Relaxed surfaces of Ta2O5 (C2/m)

Miller indices refer to the conventional cell with roughly a = 51.1 Å, b = 3.8 Å, c = 9.6 Å, beta = 93.6°. A slab's termination, or an adsorbate's site, needn't be the most stable one. Unless it was free, the lattice is the bulk crystal's, which may come from another functional.

A (601) slab (100 O and 40 Ta atoms), relaxed in r2SCAN with the first 55 atoms held:
140
Lattice="3.8126 0 0 1.9063 39.1587 0 0 0 26.963" pbc="T T F"
O 1.906 8.331 11.661
O 3.813 20.918 11.672
O 1.906 1.045 11.764
Ta 3.813 8.115 11.85
O 1.906 15.346 11.773
Ta 3.813 22.875 11.843
Ta 3.813 0.808 11.904
Ta 3.813 15.358 11.898
Ta 3.813 19.028 11.863
Ta 1.906 32.597 12.018
O 1.906 18.938 12.131
Ta 3.813 4.49 12.205
Ta 3.813 11.849 12.242
O 3.813 32.532 12.184
Ta 1.906 36.182 12.205
O 1.906 12.065 12.339
O 1.906 4.771 12.358
Ta 1.906 29.212 12.425
O 3.813 36.426 12.382
O 3.813 28.962 12.54
O 3.813 24.554 12.701
O 3.813 2.6 12.846
O 3.813 17.046 12.797
O 3.813 9.856 12.856
O 1.906 34.297 12.953
O 3.813 14.081 13.352
O 1.906 31.109 13.397
O 3.813 7.18 13.566
O 3.813 22.41 13.735
O 3.813 0.279 13.781
O 3.813 19.221 14.18
O 3.813 4.505 14.276
O 3.813 11.761 14.286
O 1.906 36.473 14.335
O 1.906 28.965 14.432
O 1.906 24.557 14.592
O 1.906 17.093 14.75
Ta 3.813 24.307 14.707
O 1.906 2.295 14.794
O 1.906 9.589 14.774
Ta 3.813 2.511 14.89
Ta 3.813 9.87 14.927
Ta 3.813 17.337 14.927
O 1.906 20.987 14.948
O 3.813 34.581 15.001
Ta 3.813 20.922 15.115
Ta 3.813 13.552 15.228
Ta 1.906 38.161 15.234
Ta 3.813 6.246 15.283
Ta 1.906 30.643 15.29
Ta 1.906 34.491 15.27
O 1.906 13.315 15.368
O 3.813 38.173 15.359
O 1.906 6.029 15.471
O 1.906 32.601 15.46
O 3.813 15.389 7.634
O 1.906 1.762 7.717
O 1.906 32.607 7.745
O 1.906 38.906 7.743
O 1.906 22.929 7.893
O 1.906 36.145 7.888
O 3.813 3.707 7.952
Ta 3.813 1.616 8.154
O 1.906 17.447 8.187
O 3.813 12.047 8.278
O 1.906 29.376 8.347
O 1.906 9.947 8.384
O 3.813 34.404 8.528
Ta 3.813 17.013 8.564
Ta 1.906 34.318 8.676
O 1.906 25.695 8.79
O 1.906 5.584 8.934
Ta 3.813 10.132 8.928
Ta 3.813 13.801 8.924
O 1.906 13.983 8.939
O 3.813 27.539 8.86
Ta 1.906 31.152 9.009
Ta 1.906 37.543 9.085
Ta 3.813 5.082 9.165
Ta 1.906 27.625 9.173
O 3.813 31.197 9.22
Ta 1.906 23.905 9.299
O 3.813 37.703 9.427
O 3.813 1.266 9.927
O 3.813 8.484 9.87
O 3.813 23.712 9.932
O 3.813 15.813 10.001
O 3.813 18.369 10.134
O 1.906 33.028 10.189
O 1.906 35.616 10.388
O 3.813 3.733 10.464
O 3.813 10.897 10.606
O 3.813 13.441 10.908
O 1.906 27.839 11.009
O 3.813 6.168 11.105
O 1.906 30.64 11.058
O 1.906 22.948 11.283
O 1.906 38.072 11.412
O 3.813 15.477 15.695
O 3.813 30.58 15.897
O 3.813 22.819 16.124
O 3.813 8.297 16.243
O 3.813 25.62 16.183
O 3.813 0.978 16.313
O 3.813 3.621 16.536
O 3.813 11.042 16.518
O 3.813 17.695 16.83
O 3.813 20.295 16.933
O 1.906 35.224 17.019
O 1.906 29.733 17.204
O 1.906 37.799 17.194
O 3.813 6.1 17.425
O 3.813 13.557 17.443
Ta 3.813 15.888 17.784
Ta 3.813 29.559 17.81
O 1.906 15.518 17.916
O 1.906 22.124 17.959
Ta 3.813 25.832 18.01
Ta 3.813 7.994 18.127
Ta 3.813 22.276 18.116
Ta 3.813 0.502 18.249
Ta 3.813 11.757 18.194
Ta 3.813 4.123 18.27
O 3.813 27.744 18.319
O 1.906 0.563 18.427
O 1.906 25.854 18.368
Ta 3.813 19.089 18.504
O 1.906 7.767 18.617
Ta 1.906 36.479 18.561
O 1.906 4.455 18.739
O 3.813 9.784 18.706
O 1.906 11.882 18.741
O 1.906 18.894 18.655
O 3.813 24.01 18.794
O 3.813 2.373 18.91
O 3.813 36.076 18.962
O 3.813 17.092 19.18
O 3.813 30.529 19.222
O 3.813 20.757 19.402
O 1.906 38.123 19.525

A (001) slab (100 O and 40 Ta atoms), relaxed in r2SCAN with the first 81 atoms held:
140
Lattice="3.8126 0 0 1.9063 25.4375 0 0 0 33.8488" pbc="T T F"
Ta 3.813 2.447 11.702
O 1.906 2.733 11.728
O 1.906 21.28 11.663
O 3.813 13.956 11.832
O 3.813 7.898 11.912
O 3.813 0.562 12.217
O 1.906 18.663 12.521
O 1.906 12.604 12.601
O 3.813 23.827 12.706
Ta 1.906 24.114 12.732
O 3.813 5.28 12.771
Ta 3.813 12.114 12.929
O 1.906 15.679 13.035
Ta 1.906 20.507 13.363
O 3.813 2.927 13.655
O 1.906 8.566 13.718
O 3.813 20.549 13.662
Ta 3.813 8.401 13.787
O 3.813 10.427 13.904
O 3.813 17.382 14.145
O 1.906 22.438 14.114
Ta 1.906 17.126 14.266
O 1.906 24.912 14.58
Ta 3.813 4.75 14.667
O 3.813 12.658 14.734
O 1.906 1.359 14.791
O 1.906 4.83 14.89
O 3.813 6.8 14.853
O 1.906 19.173 15.048
Ta 3.813 1.443 15.1
O 3.813 9.083 15.842
Ta 3.813 11.039 15.946
O 1.906 16.284 15.939
Ta 1.906 23.346 15.884
O 3.813 3.215 16.02
O 1.906 11.296 16.046
O 3.813 23.611 15.959
O 1.906 21.626 16.803
O 3.813 0.842 16.924
O 1.906 7.511 16.865
Ta 1.906 19.693 16.888
O 3.813 5.496 17.046
Ta 3.813 7.429 16.961
O 3.813 19.611 16.984
O 3.813 15.826 17.803
O 1.906 23.908 17.829
O 1.906 3.511 17.89
O 3.813 10.838 17.91
Ta 1.906 16.083 17.903
Ta 3.813 3.776 17.964
O 1.906 18.039 18.007
Ta 3.813 0.242 18.749
O 3.813 7.95 18.801
O 1.906 20.322 18.996
O 3.813 22.292 18.959
O 1.906 0.326 19.058
O 1.906 14.464 19.115
Ta 1.906 22.372 19.181
O 3.813 2.21 19.269
Ta 3.813 9.996 19.583
O 3.813 4.684 19.735
O 1.906 9.74 19.704
O 1.906 16.695 19.944
O 3.813 18.556 20.131
Ta 1.906 18.721 20.062
O 1.906 6.573 20.187
O 1.906 24.195 20.194
Ta 3.813 6.615 20.486
O 3.813 11.443 20.814
Ta 1.906 15.008 20.92
Ta 3.813 3.008 21.117
O 1.906 3.295 21.143
O 1.906 21.842 21.078
O 3.813 14.518 21.248
O 3.813 8.459 21.327
O 3.813 1.123 21.632
O 1.906 19.224 21.937
O 1.906 13.166 22.016
O 3.813 24.389 22.121
Ta 1.906 24.675 22.147
O 3.813 5.842 22.186
O 1.906 7.282 7.171
O 3.813 1.317 7.543
Ta 3.813 7.12 7.728
O 3.813 5.256 7.853
O 1.906 3.255 8.137
O 3.813 15.522 8.203
O 3.813 9.195 8.333
O 1.906 23.5 8.251
Ta 3.813 3.093 8.46
Ta 1.906 15.746 8.73
O 1.906 17.594 8.662
Ta 1.906 25.305 8.818
O 3.813 25.327 9.169
O 1.906 20.16 9.452
O 3.813 22.029 9.5
O 3.813 7.233 9.598
O 1.906 14.004 9.713
Ta 1.906 22.148 9.739
O 3.813 1.686 9.891
Ta 3.813 9.269 10.209
O 3.813 4.019 10.286
O 1.906 9.22 10.412
Ta 1.906 18.582 10.398
O 1.906 16.219 10.623
O 3.813 18.349 10.585
O 1.906 5.879 10.806
O 1.906 23.834 10.775
Ta 3.813 5.86 11.016
O 3.813 10.928 11.384
Ta 1.906 14.461 11.54
Ta 3.813 12.65 22.251
O 1.906 16.248 22.544
Ta 1.906 21.101 22.727
O 3.813 21.181 23.025
O 3.813 3.281 23.105
O 1.906 8.876 23.243
O 3.813 10.896 23.242
Ta 3.813 8.729 23.36
O 1.906 23.005 23.51
Ta 1.906 17.824 23.614
O 3.813 17.984 23.557
Ta 3.813 5.272 24.058
O 3.813 13.101 24.109
O 1.906 5.111 24.225
O 1.906 25.393 24.172
O 1.906 19.869 24.315
O 3.813 7.114 24.412
Ta 3.813 2.138 24.602
O 1.906 1.796 24.894
O 3.813 9.59 25.207
Ta 3.813 11.432 25.155
Ta 1.906 23.603 25.29
O 3.813 3.721 25.53
O 1.906 17.883 25.593
O 1.906 11.659 25.698
O 3.813 23.918 25.769
O 1.906 21.823 25.97
Ta 1.906 19.751 26.149
O 3.813 19.76 26.732

A (60-1) slab (200 O and 80 Ta atoms), relaxed in r2SCAN with the first 98 atoms held:
280
Lattice="3.8126 0 0 0 73.8107 0 0 0 27.8819" pbc="T T F"
O 0 29.886 11.749
O 1.906 66.791 11.749
O 1.906 16.53 11.835
O 0 53.435 11.835
Ta 0 16.689 11.917
O 1.906 31.779 11.857
Ta 1.906 53.594 11.917
O 0 68.684 11.857
O 0 21.053 12.042
O 1.906 57.959 12.042
Ta 0 31.892 12.108
Ta 1.906 68.798 12.108
O 0 27.378 12.438
O 0 36.22 12.419
O 1.906 64.283 12.438
O 1.906 73.125 12.419
O 0 18.535 12.456
O 1.906 55.441 12.456
Ta 0 22.863 12.767
O 0 33.702 12.833
Ta 1.906 59.768 12.767
O 1.906 70.607 12.833
Ta 1.906 1.161 12.958
O 0 1.32 13.04
O 1.906 22.977 13.018
Ta 0 38.066 12.958
O 1.906 38.225 13.04
O 0 59.882 13.018
O 0 24.87 13.126
O 1.906 61.775 13.126
O 1.906 4.585 13.32
O 0 41.49 13.32
Ta 0 13.254 13.455
O 0 15.578 13.509
Ta 0 28.985 13.549
Ta 1.906 50.159 13.455
O 1.906 52.484 13.509
Ta 1.906 65.891 13.549
O 1.906 13.512 13.573
O 0 50.417 13.573
O 1.906 29.15 13.785
O 0 66.055 13.785
O 0 11.432 13.887
O 1.906 19.832 13.939
O 0 31.122 13.942
O 1.906 48.337 13.887
O 0 56.737 13.939
O 1.906 68.027 13.942
Ta 0 19.713 14.144
Ta 1.906 56.618 14.144
Ta 0 35.012 14.257
O 1.906 35.137 14.258
Ta 1.906 71.917 14.257
O 0 72.043 14.258
O 0 21.736 14.449
O 1.906 58.642 14.449
O 0 7.83 14.539
O 1.906 44.735 14.539
O 1.906 2.375 14.585
O 0 39.28 14.585
O 1.906 9.711 14.737
O 1.906 25.92 14.705
O 0 46.616 14.737
O 0 62.826 14.705
O 1.906 0.027 14.803
O 0 36.932 14.803
Ta 0 9.799 14.998
O 0 17.92 14.959
Ta 0 25.738 14.967
Ta 1.906 46.705 14.998
O 1.906 54.826 14.959
Ta 1.906 62.644 14.967
Ta 1.906 4.207 15.248
O 0 27.799 15.173
Ta 0 41.112 15.248
O 1.906 64.705 15.173
O 0 4.774 15.412
O 1.906 41.679 15.412
O 0 13.973 15.525
Ta 0 16.121 15.461
O 1.906 50.878 15.525
Ta 1.906 53.027 15.461
O 1.906 15.919 15.686
O 0 23.955 15.682
O 1.906 31.992 15.679
O 0 52.825 15.686
O 1.906 60.861 15.682
O 0 68.897 15.679
O 0 33.938 15.84
O 1.906 70.844 15.84
Ta 0 31.79 15.903
Ta 1.906 68.695 15.903
O 1.906 6.232 15.952
O 0 43.137 15.952
Ta 0 6.799 16.116
Ta 1.906 43.704 16.116
O 0 20.112 16.191
O 1.906 57.017 16.191
O 0 4.759 7.05
O 1.906 41.328 7.014
O 1.906 26.491 7.23
O 0 63.498 7.299
O 0 39.293 7.547
Ta 1.906 4.935 7.606
Ta 0 41.241 7.574
Ta 0 26.582 7.792
O 0 28.465 7.873
O 1.906 32.672 7.943
O 0 46.28 7.949
Ta 1.906 63.551 7.86
O 1.906 65.484 7.855
O 0 69.707 7.907
O 0 14.629 8.028
O 0 43.153 8.006
O 1.906 16.771 8.059
O 0 24.597 8.062
O 1.906 51.43 8.055
O 0 53.559 8.111
O 1.906 61.624 8.133
O 1.906 6.674 8.153
O 1.906 9.49 8.191
Ta 0 32.857 8.506
Ta 1.906 69.788 8.494
Ta 0 16.464 8.56
O 0 34.682 8.635
Ta 1.906 53.268 8.621
O 0 59.78 8.645
O 1.906 22.816 8.755
O 1.906 71.655 8.759
O 0 1.859 8.982
Ta 1.906 59.928 9.042
O 1.906 67.907 9.046
O 1.906 3.907 9.113
Ta 0 23.006 9.061
O 0 30.891 9.092
O 0 11.432 9.226
O 0 21.015 9.185
Ta 0 47.52 9.219
O 1.906 48.232 9.152
O 1.906 44.79 9.31
O 1.906 57.98 9.265
Ta 1.906 10.815 9.379
O 1.906 12.996 9.353
Ta 0 38.771 9.402
O 0 40.906 9.409
Ta 0 44.468 9.356
O 0 49.786 9.384
Ta 1.906 1.802 9.53
O 1.906 38.793 9.487
Ta 0 13.493 9.636
Ta 1.906 50.264 9.64
Ta 1.906 7.866 9.726
O 0 8.049 9.674
O 0 26.77 9.662
Ta 0 29.201 9.711
O 1.906 63.858 9.715
Ta 1.906 66.146 9.669
O 0 36.904 9.843
O 0 17.823 9.947
O 1.906 54.668 9.937
O 0 65.897 9.946
O 1.906 0.053 9.976
O 1.906 28.858 9.977
O 0 15.447 10.238
O 1.906 52.258 10.27
O 0 33.036 10.385
O 1.906 69.959 10.391
O 0 56.432 10.501
O 1.906 19.575 10.609
Ta 0 19.768 10.573
Ta 0 35.205 10.633
O 0 46.364 10.561
Ta 1.906 56.666 10.626
O 1.906 9.67 10.776
O 1.906 34.95 10.846
O 0 43.307 10.828
O 1.906 60.523 10.818
Ta 1.906 71.967 10.75
O 0 23.6 10.858
O 0 71.867 10.919
O 1.906 6.455 10.993
O 0 62.519 11.11
O 0 4.417 11.179
O 1.906 25.583 11.172
O 1.906 2.427 11.33
O 1.906 41.326 11.3
Ta 0 25.866 11.42
O 0 39.301 11.432
Ta 1.906 62.752 11.441
Ta 1.906 4.625 11.504
O 0 13.261 11.486
Ta 0 41.489 11.466
O 1.906 50.068 11.467
O 0 11.152 16.435
Ta 0 22.142 16.361
Ta 0 38.166 16.368
O 1.906 66.958 16.403
Ta 1.906 1.137 16.461
O 0 1.355 16.477
O 1.906 47.93 16.499
Ta 1.906 59.07 16.52
O 1.906 38.144 16.591
O 0 30.118 16.658
O 0 58.983 16.681
O 1.906 3.204 16.801
O 0 8.666 16.765
O 1.906 22.275 16.783
O 0 40.056 16.836
O 1.906 45.53 16.775
O 0 25.988 17.03
O 1.906 63.124 16.952
O 0 49.81 17.116
O 1.906 13.165 17.329
Ta 1.906 49.832 17.328
O 0 65.2 17.251
Ta 0 12.836 17.365
O 1.906 53.88 17.383
Ta 1.906 65.215 17.419
O 0 16.887 17.481
O 1.906 18.885 17.54
O 0 36.571 17.593
O 1.906 73.477 17.617
O 1.906 34.514 17.67
O 0 71.489 17.703
Ta 0 18.851 17.804
Ta 0 34.746 17.807
O 0 55.883 17.757
O 1.906 69.306 17.784
O 0 32.429 17.871
O 1.906 43.165 17.942
O 0 6.3 17.956
O 1.906 28.626 17.953
Ta 1.906 56.07 18.028
Ta 1.906 71.46 17.987
O 1.906 9.885 18.157
Ta 0 28.937 18.229
O 0 46.698 18.243
O 1.906 60.341 18.163
O 0 21.087 18.392
Ta 1.906 46.879 18.393
O 1.906 51.438 18.385
Ta 0 9.897 18.474
O 0 14.566 18.646
O 1.906 57.917 18.558
Ta 0 25.651 18.8
O 0 62.242 18.769
O 0 11.782 18.942
O 1.906 48.684 18.917
Ta 1.906 62.465 18.853
O 1.906 66.903 18.879
O 1.906 25.335 19.1
Ta 1.906 53.171 19.138
O 1.906 64.307 19.173
Ta 0 16.204 19.319
O 0 23.579 19.507
O 0 27.368 19.464
O 0 30.284 19.456
Ta 1.906 68.584 19.549
O 0 18.394 19.577
O 1.906 55.09 19.641
Ta 0 32.296 19.718
O 0 34.201 19.67
O 0 43.357 19.749
O 0 53.026 19.668
O 1.906 70.793 19.682
Ta 0 6.671 19.85
O 0 8.791 19.906
O 1.906 16.246 19.883
Ta 1.906 43.755 19.856
O 1.906 45.644 19.883
Ta 1.906 59.511 19.852
Ta 0 21.891 20.021
O 1.906 6.972 20.115
O 0 68.61 20.11
O 1.906 32.184 20.253
O 0 59.145 20.305
O 1.906 61.269 20.47
O 1.906 21.658 20.597
O 0 5.19 20.79
O 1.906 42.975 21.477

A (40-1) slab (100 O and 40 Ta atoms), relaxed in r2SCAN with the first 62 atoms held:
140
Lattice="3.8126 0 0 1.9063 30.7534 0 0 0 30.3956" pbc="T T F"
O 3.813 2.306 11.84
Ta 3.813 4.343 11.768
O 3.813 6.265 12.094
O 3.813 28.737 12.1
Ta 1.906 28.947 12.295
O 1.906 26.776 12.362
O 3.813 12.087 12.63
O 1.906 20.915 12.747
Ta 3.813 14.018 12.892
O 1.906 14.607 12.933
O 3.813 22.784 12.9
Ta 1.906 22.907 12.875
O 0 0 13.043
Ta 3.813 7.846 13.211
O 1.906 7.969 13.185
O 3.813 16.146 13.153
Ta 1.906 16.735 13.194
O 3.813 9.839 13.339
O 1.906 18.666 13.456
O 3.813 3.977 13.724
Ta 3.813 1.806 13.79
O 1.906 2.017 13.986
O 1.906 24.488 13.991
O 1.906 28.447 14.245
Ta 1.906 26.41 14.318
O 3.813 26.574 14.539
Ta 3.813 11.321 14.619
O 3.813 13.343 14.652
O 3.813 20.023 14.743
Ta 1.906 20.195 14.789
O 1.906 11.463 14.855
O 1.906 22.114 14.927
O 3.813 7.131 14.984
O 1.906 5.194 15.238
O 1.906 16.772 15.158
Ta 3.813 5.044 15.499
O 3.813 0.989 15.628
O 3.813 29.807 15.566
Ta 1.906 29.685 15.862
O 3.813 9.96 16.049
O 3.813 23.694 16.103
O 1.906 25.663 16.199
Ta 1.906 23.621 16.328
O 3.813 3.391 16.37
O 1.906 19.446 16.58
O 1.906 7.993 16.794
Ta 3.813 8.27 16.856
O 1.906 28.093 16.937
Ta 1.906 17.162 17.017
O 3.813 17.439 17.079
O 3.813 5.987 17.294
Ta 3.813 1.811 17.545
O 1.906 22.041 17.503
O 1.906 30.523 17.674
O 1.906 1.738 17.77
O 1.906 15.473 17.825
Ta 1.906 26.501 18.012
O 1.906 24.443 18.245
O 3.813 26.378 18.307
Ta 1.906 20.389 18.374
O 3.813 20.239 18.636
O 3.813 8.66 18.715
O 1.906 10.659 7.238
O 1.906 4.327 7.474
Ta 3.813 10.475 7.839
O 3.813 6.416 7.864
Ta 3.813 4.525 8.03
O 3.813 28.957 8.164
O 3.813 0.284 8.297
O 3.813 8.819 8.455
O 1.906 13.722 8.584
Ta 1.906 29.176 8.691
O 3.813 15.903 8.798
O 3.813 22.567 8.777
O 1.906 24.65 8.88
O 3.813 2.858 9.006
Ta 3.813 14.217 9.07
Ta 1.906 22.686 9.326
O 3.813 11.354 9.421
O 1.906 27.439 9.578
Ta 3.813 7.162 9.705
O 3.813 5.156 9.839
O 1.906 7.196 9.908
Ta 3.813 1.252 10.001
O 1.906 20.975 10.101
O 1.906 1.111 10.287
Ta 1.906 25.758 10.414
O 1.906 29.891 10.454
O 3.813 25.579 10.75
O 3.813 14.03 10.932
O 1.906 23.544 11.049
O 3.813 8.693 11.113
O 1.906 10.78 11.176
O 3.813 19.356 11.161
O 1.906 4.245 11.439
Ta 3.813 10.577 11.357
O 1.906 17.439 11.43
Ta 1.906 19.443 11.474
O 3.813 3.475 18.802
O 1.906 18.322 18.867
Ta 3.813 5.273 19.14
O 1.906 12.281 19.103
O 1.906 5.592 19.202
Ta 1.906 14.107 19.303
O 3.813 14.3 19.355
O 1.906 27.898 19.531
O 3.813 29.824 19.498
Ta 1.906 30.027 19.707
O 3.813 1.157 19.782
O 3.813 23.552 19.965
O 1.906 21.572 20.127
Ta 1.906 23.792 20.201
O 3.813 6.927 20.484
Ta 3.813 8.938 20.631
O 1.906 9.363 20.637
O 1.906 25.651 20.604
O 1.906 15.701 20.685
O 3.813 17.586 20.677
Ta 1.906 17.757 20.777
O 1.906 2.841 20.91
O 3.813 10.941 20.873
Ta 3.813 2.617 21.18
O 3.813 4.701 21.241
Ta 1.906 11.539 21.217
O 1.906 13.447 21.339
Ta 1.906 27.447 21.376
O 1.906 29.356 21.516
O 1.906 19.438 21.619
O 3.813 27.282 21.914
Ta 1.906 21.305 22.009
O 1.906 23.24 22.036
Ta 3.813 6.306 22.317
O 3.813 8.225 22.432
Ta 1.906 15.169 22.52
O 3.813 21.245 22.564
O 1.906 16.971 22.736
O 3.813 1.929 22.77
O 1.906 6.126 22.85
O 1.906 11.278 22.924
O 3.813 14.844 23.005
